Relaxed structures: Im-3m Mo(100) on I4/mcm Fe2B(001)

5 cells of Mo(100) on 2 of Fe2B(001), with [012] along [1-10]; the film is strained by +2.1% and +2.1% in the plane and −1.2% along its normal. The learned potential PET-MAD placed the film on the substrate, for up to three pairs of terminations. DFT then relaxed up to 6 Å on each side of the interface, with the rest of the substrate held and the rest of the film rigid, and the same atoms of each slab alone.

The interface (B24Fe48Mo40), relaxed in r2SCAN+rVV10:
112
Lattice="5.0809 5.0809 0 -5.0809 5.0809 0 0 0 38.4" pbc="T T F"
B 0 0 7.095
B 0 5.081 7.095
Fe 0.849 1.692 8.152
Fe -0.849 3.389 8.152
Fe -3.389 4.232 8.152
Fe 1.692 4.232 8.152
Fe -1.692 5.93 8.152
Fe 3.389 5.93 8.152
Fe 0.849 6.773 8.152
Fe -0.849 8.47 8.152
B 0 0 9.208
B -2.54 2.54 9.208
B 2.54 2.541 9.208
B 0 5.081 9.208
Fe -0.849 1.692 10.265
Fe 0.849 3.389 10.265
Fe -1.692 4.232 10.265
Fe 3.389 4.232 10.265
Fe -3.389 5.93 10.265
Fe 1.692 5.93 10.265
Fe -0.849 6.773 10.265
Fe 0.849 8.47 10.265
B 0 0 11.321
B -2.54 2.54 11.321
B 2.54 2.541 11.321
B 0 5.081 11.321
Fe 0.849 1.692 12.378
Fe -0.849 3.389 12.378
Fe -3.389 4.232 12.378
Fe 1.692 4.232 12.378
Fe -1.692 5.93 12.378
Fe 3.389 5.93 12.378
Fe 0.849 6.773 12.378
Fe -0.849 8.47 12.378
B 0 0 13.434
B -2.54 2.54 13.434
B 2.54 2.541 13.434
B 0 5.081 13.434
Fe -0.856 1.698 14.486
Fe 0.842 3.377 14.483
Fe -1.703 4.239 14.483
Fe 3.384 4.224 14.486
Fe -3.382 5.937 14.486
Fe 1.705 5.922 14.483
Fe -0.841 6.785 14.483
Fe 0.858 8.464 14.486
B -5.08 5.08 15.454
B 0.001 5.08 15.529
B -2.539 2.54 15.568
B -2.539 7.621 15.568
Fe 0.807 1.656 16.62
Fe -0.825 3.379 16.571
Fe -3.422 4.275 16.619
Fe 1.704 4.253 16.571
Fe -1.7 5.907 16.571
Fe 3.426 5.885 16.619
Fe 0.829 6.782 16.571
Fe -0.803 8.504 16.619
B -2.538 2.54 17.491
B -2.538 7.621 17.491
B 0.002 5.08 17.595
B -5.078 5.08 17.881
Fe 0.901 3.44 18.653
Fe -1.637 4.182 18.653
Fe 1.643 5.978 18.652
Fe -0.895 6.72 18.653
Fe -1.044 1.639 18.767
Fe 3.443 4.032 18.767
Fe -3.437 6.128 18.768
Fe 1.051 8.52 18.768
B -2.535 2.538 20.176
B -2.536 7.621 20.177
Mo -5.077 5.078 20.709
Mo -0.472 3.077 20.759
Mo 2.007 4.603 20.759
Mo -1.997 5.558 20.76
Mo 0.482 7.081 20.759
Mo 1.201 1.941 22.195
Mo -3.132 3.884 22.195
Mo 3.144 6.275 22.196
Mo -1.19 8.218 22.196
Mo 0.005 5.079 22.38
Mo -0.975 3.036 23.841
Mo 2.05 4.099 23.841
Mo -5.075 5.08 23.82
Mo -2.038 6.06 23.841
Mo 0.986 7.124 23.841
Mo 1.032 2.032 25.316
Mo -3.041 4.053 25.316
Mo 3.053 6.106 25.316
Mo -1.02 8.126 25.316
Mo 0.006 5.079 25.366
Mo -1.01 3.047 26.921
Mo 2.038 4.063 26.921
Mo -5.075 5.079 26.921
Mo -2.027 6.095 26.921
Mo 1.022 7.111 26.921
Mo 1.025 2.033 28.432
Mo -3.04 4.066 28.432
Mo 0.009 5.082 28.432
Mo 3.057 6.098 28.432
Mo -1.007 8.13 28.432
Mo -1.01 3.049 30.07
Mo 2.039 4.065 30.07
Mo -5.074 5.081 30.07
Mo -2.026 6.098 30.07
Mo 1.023 7.114 30.07
Mo 1.027 2.04 31.374
Mo -3.038 4.072 31.374
Mo 0.01 5.088 31.374
Mo 3.059 6.105 31.374
Mo -1.006 8.137 31.374

The strained slab of Im-3m Mo(100) alone (Mo40), relaxed in r2SCAN+rVV10:
40
Lattice="5.0809 5.0809 0 -5.0809 5.0809 0 0 0 24" pbc="T T F"
Mo -1.011 3.049 6.744
Mo 2.038 4.065 6.744
Mo -5.075 5.082 6.744
Mo -2.027 6.098 6.744
Mo 1.022 7.114 6.744
Mo 1.019 2.033 8.048
Mo -3.046 4.065 8.048
Mo 0.003 5.081 8.048
Mo 3.052 6.097 8.048
Mo -1.013 8.13 8.048
Mo -1.014 3.049 9.707
Mo 2.034 4.065 9.707
Mo -5.079 5.081 9.707
Mo -2.03 6.097 9.707
Mo 1.018 7.113 9.707
Mo 1.017 2.031 11.171
Mo -3.047 4.064 11.171
Mo 0.001 5.08 11.171
Mo 3.05 6.096 11.171
Mo -1.015 8.128 11.171
Mo -1.015 3.047 12.79
Mo 2.034 4.063 12.79
Mo -5.08 5.079 12.79
Mo -2.031 6.096 12.79
Mo 1.017 7.112 12.79
Mo 1.02 2.034 14.301
Mo -3.044 4.066 14.301
Mo 0.004 5.082 14.301
Mo 3.053 6.098 14.301
Mo -1.012 8.131 14.301
Mo -1.014 3.049 15.94
Mo 2.034 4.066 15.94
Mo -5.079 5.082 15.94
Mo -2.03 6.098 15.94
Mo 1.018 7.114 15.94
Mo 1.022 2.04 17.243
Mo -3.043 4.073 17.243
Mo 0.006 5.089 17.243
Mo 3.055 6.105 17.243
Mo -1.01 8.137 17.243

The interface (B24Fe48Mo40), relaxed in r2SCAN+rVV10:
112
Lattice="5.0809 5.0809 0 -5.0809 5.0809 0 0 0 38.4" pbc="T T F"
B 0 0 7.125
B -2.54 2.54 7.125
B 2.54 2.54 7.125
B 0 5.081 7.125
Fe 0.849 1.692 8.181
Fe -0.849 3.389 8.181
Fe -3.389 4.232 8.181
Fe 1.692 4.232 8.181
Fe -1.692 5.93 8.181
Fe 3.389 5.93 8.181
Fe 0.849 6.773 8.181
Fe -0.849 8.47 8.181
B 0 0 9.237
B -2.54 2.54 9.237
B 2.54 2.541 9.237
B 0 5.081 9.237
Fe -0.849 1.692 10.294
Fe 0.849 3.389 10.294
Fe -1.692 4.232 10.294
Fe 3.389 4.232 10.294
Fe -3.389 5.93 10.294
Fe 1.692 5.93 10.294
Fe -0.849 6.773 10.294
Fe 0.849 8.47 10.294
B 0 0 11.35
B -2.54 2.54 11.35
B 2.54 2.541 11.35
B 0 5.081 11.35
Fe 0.849 1.692 12.407
Fe -0.849 3.389 12.407
Fe -3.389 4.232 12.407
Fe 1.692 4.232 12.407
Fe -1.692 5.93 12.407
Fe 3.389 5.93 12.407
Fe 0.849 6.773 12.407
Fe -0.849 8.47 12.407
B 0 0 13.463
B -2.54 2.54 13.463
B 2.54 2.541 13.463
B 0 5.081 13.463
Fe -0.856 1.711 14.515
Fe 0.863 3.373 14.517
Fe -1.708 4.231 14.517
Fe 3.381 4.225 14.524
Fe -3.369 5.933 14.518
Fe 1.705 5.938 14.523
Fe -0.848 6.788 14.523
Fe 0.853 8.458 14.524
B 0.004 0.006 15.495
B 0.005 5.078 15.494
B -2.51 7.614 15.648
B 2.519 7.631 15.645
Fe 0.844 1.675 16.615
Fe -0.832 3.407 16.614
Fe 1.674 4.254 16.611
Fe 3.416 5.91 16.607
Fe -3.435 4.28 16.664
Fe -1.633 5.881 16.663
Fe 0.796 6.738 16.652
Fe -0.784 8.51 16.655
B -2.439 7.613 17.603
B 2.455 7.637 17.605
B -0.022 0.106 17.872
B 0.04 4.98 17.875
Fe -0.974 1.852 18.677
Fe 0.99 3.226 18.68
Fe -1.704 4.132 18.734
Fe 3.359 4.273 18.7
Fe 1.738 5.901 18.692
Fe -3.343 6.03 18.729
Fe -0.8 6.656 18.882
Fe 0.823 8.611 18.898
Mo -0.303 0.702 20.634
Mo 0.408 4.426 20.634
Mo -2.489 5.114 20.836
Mo 1.673 7.145 20.763
Mo -1.53 8.13 20.779
Mo 1.542 2.068 22.134
Mo -1.421 3.068 22.131
Mo 2.602 5.106 22.128
Mo -0.447 6.178 22.215
Mo 0.572 9.114 22.213
Mo -0.439 1.039 23.73
Mo 0.57 4.095 23.729
Mo -2.475 5.108 23.789
Mo 1.618 7.141 23.777
Mo -1.482 8.156 23.782
Mo 2.61 5.109 25.244
Mo 1.583 2.07 25.253
Mo -1.447 3.069 25.253
Mo -0.443 6.129 25.272
Mo 0.583 9.171 25.272
Mo -0.439 1.046 26.857
Mo 0.577 4.094 26.857
Mo -2.471 5.11 26.857
Mo 1.593 7.143 26.857
Mo -1.455 8.159 26.857
Mo 1.596 2.065 28.367
Mo -1.452 3.081 28.367
Mo 2.612 5.114 28.367
Mo -0.436 6.13 28.367
Mo 0.58 9.178 28.367
Mo -0.437 1.047 30.006
Mo 0.58 4.095 30.006
Mo -2.469 5.111 30.006
Mo 1.596 7.144 30.006
Mo -1.453 8.16 30.006
Mo 1.603 2.067 31.309
Mo -1.446 3.083 31.309
Mo 2.619 5.115 31.309
Mo -0.43 6.131 31.309
Mo 0.587 9.18 31.309

The interface (B24Fe48Mo40), relaxed in r2SCAN+rVV10:
112
Lattice="5.0809 5.0809 0 -5.0809 5.0809 0 0 0 38.4" pbc="T T F"
Fe -0.849 1.692 7.375
Fe 0.849 3.389 7.375
Fe -1.692 4.232 7.375
Fe 3.389 4.232 7.375
Fe -3.389 5.93 7.375
Fe 1.692 5.93 7.375
Fe -0.849 6.773 7.375
Fe 0.849 8.47 7.375
B 0 0 8.431
B -2.54 2.54 8.431
B 2.54 2.54 8.431
B 0 5.081 8.431
Fe 0.849 1.692 9.488
Fe -0.849 3.389 9.488
Fe -3.389 4.232 9.488
Fe 1.692 4.232 9.488
Fe -1.692 5.93 9.488
Fe 3.389 5.93 9.488
Fe 0.849 6.773 9.488
Fe -0.849 8.47 9.488
B 0 0 10.544
B -2.54 2.54 10.544
B 2.54 2.541 10.544
B 0 5.081 10.544
Fe -0.849 1.692 11.601
Fe 0.849 3.389 11.601
Fe -1.692 4.232 11.601
Fe 3.389 4.232 11.601
Fe -3.389 5.93 11.601
Fe 1.692 5.93 11.601
Fe -0.849 6.773 11.601
Fe 0.849 8.47 11.601
B 0 0 12.657
B -2.54 2.54 12.657
B 2.54 2.541 12.657
B 0 5.081 12.657
Fe 0.849 1.692 13.713
Fe -0.849 3.389 13.713
Fe -3.389 4.232 13.713
Fe 1.692 4.232 13.713
Fe -1.692 5.93 13.713
Fe 3.389 5.93 13.713
Fe 0.849 6.773 13.713
Fe -0.849 8.47 13.713
B -2.541 2.541 14.733
B 2.539 2.541 14.733
B -0.001 0.001 14.814
B -0.001 5.082 14.798
Fe -0.87 1.724 15.833
Fe 0.859 3.375 15.844
Fe -1.709 4.221 15.844
Fe 3.356 4.213 15.832
Fe 1.705 5.942 15.844
Fe -3.359 5.951 15.833
Fe -0.863 6.789 15.844
Fe 0.867 8.439 15.832
B 5.079 5.082 16.733
B -0.003 5.082 16.762
B 2.537 2.542 16.952
B 2.538 7.622 16.952
Fe 0.882 1.68 17.98
Fe -0.792 3.452 18.008
Fe -3.405 4.194 17.977
Fe 1.628 4.297 18.009
Fe -1.637 5.872 18.006
Fe 3.401 5.968 17.982
Fe 0.783 6.716 18.007
Fe -0.891 8.485 17.979
B 0 10.161 18.45
B -2.542 2.541 18.811
B 2.533 2.544 18.811
B -0.012 5.087 19.467
Mo 0.966 3.129 20.317
Mo -1.973 4.108 20.317
Mo 1.944 6.069 20.318
Mo -0.995 7.045 20.318
Mo 5.058 5.09 20.506
Mo -1.028 2.054 21.812
Mo 3.018 4.08 21.813
Mo -3.056 6.098 21.811
Mo 0.991 8.128 21.812
Mo -0.018 5.089 21.875
Mo 0.994 3.05 23.407
Mo -2.061 4.076 23.407
Mo 5.061 5.091 23.443
Mo 2.019 6.106 23.407
Mo -1.035 7.13 23.407
Mo -1.039 2.043 24.905
Mo 3.027 4.074 24.905
Mo -0.021 5.092 24.921
Mo -3.07 6.109 24.904
Mo 0.996 8.14 24.904
Mo 0.994 3.059 26.511
Mo -2.054 4.075 26.511
Mo 5.059 5.092 26.511
Mo 2.01 6.108 26.511
Mo -1.038 7.124 26.511
Mo -1.035 2.046 28.022
Mo 3.029 4.079 28.022
Mo -0.019 5.095 28.022
Mo -3.068 6.111 28.022
Mo 0.997 8.143 28.022
Mo 0.997 3.06 29.66
Mo -2.052 4.076 29.66
Mo 5.061 5.093 29.66
Mo 2.013 6.109 29.66
Mo -1.036 7.125 29.66
Mo -1.029 2.048 30.964
Mo 3.036 4.08 30.964
Mo -0.013 5.096 30.964
Mo -3.061 6.113 30.964
Mo 1.004 8.145 30.964
